Relaxed point defects in Tc5Ge6Al4 (I4)

Each is one defect in a periodic cell, named by the atoms that it adds and removes. Nearby atoms may have rearranged, and its site needn't be the most stable one. Unless it was free, the lattice is the bulk crystal's, which may come from another functional.

One interstitial H atom (Al16Ge24HTc20), relaxed in r2SCAN with the lattice free:
61
Lattice="7.2521 7.262 -0.0005 7.2387 -7.2485 -0.0005 7.2459 0.0068 -8.1411" pbc="T T T"
Tc 14.497 7.26 -8.136
Ge 13.756 -5.053 -6.873
Ge 15.204 -2.228 -6.853
Ge 12.279 -0.737 -6.876
Ge 19.538 -0.719 -6.878
Ge 9.446 0.721 -6.879
Ge 16.702 0.762 -6.855
Ge 13.755 2.212 -6.878
Ge 15.221 5.062 -6.879
Ge 10.858 -3.627 -6.808
Ge 10.871 3.618 -6.813
Al 17.401 -1.451 -5.456
Al 11.575 1.448 -5.455
Al 15.937 2.932 -5.45
Al 13.042 4.344 -5.457
Al 11.579 -5.799 -5.445
Al 13.025 -2.919 -5.445
Al 10.149 -1.457 -5.445
Ge 7.246 -0.005 -5.432
Ge 14.487 0.003 -5.442
Al 8.702 2.899 -5.45
Tc 10.862 -3.63 -4.067
Tc 7.972 -2.164 -4.083
Tc 15.218 -2.152 -4.102
Tc 5.086 -0.74 -4.1
Tc 12.333 -0.733 -4.1
Tc 9.398 0.73 -4.085
Tc 16.645 0.734 -4.103
Tc 6.512 2.152 -4.097
Tc 13.759 2.16 -4.103
Tc 10.867 3.626 -4.073
Ge 8.674 -4.391 -2.824
Ge 5.788 -2.906 -2.83
Ge 13.061 -2.892 -2.809
Ge 10.14 -1.428 -2.813
Ge 4.355 1.412 -2.808
Ge 11.625 1.428 -2.826
Ge 8.652 2.92 -2.824
Ge 10.137 5.831 -2.815
Ge 7.235 -0.003 -2.746
Ge 14.49 0 -2.749
Al 6.531 -5.09 -1.379
Ge 10.863 -3.636 -1.372
Al 7.885 -2.31 -1.413
Al 5.065 -0.724 -1.381
Al 12.319 -0.707 -1.381
Al 2.172 0.694 -1.378
Al 9.479 0.837 -1.419
Al 6.533 2.175 -1.382
Ge 10.867 3.633 -1.369
Al 7.954 5.084 -1.379
H 8.684 -0.735 -0.773
Tc 8.711 -4.373 -0.023
Tc 5.765 -2.905 -0.018
Tc 2.884 -1.483 -0.023
Tc 10.135 -1.473 -0.036
Tc 7.237 -0.003 -0.009
Tc 4.355 1.458 -0.027
Tc 11.604 1.476 -0.022
Tc 8.708 2.898 -0.022
Tc 5.775 4.358 -0.028
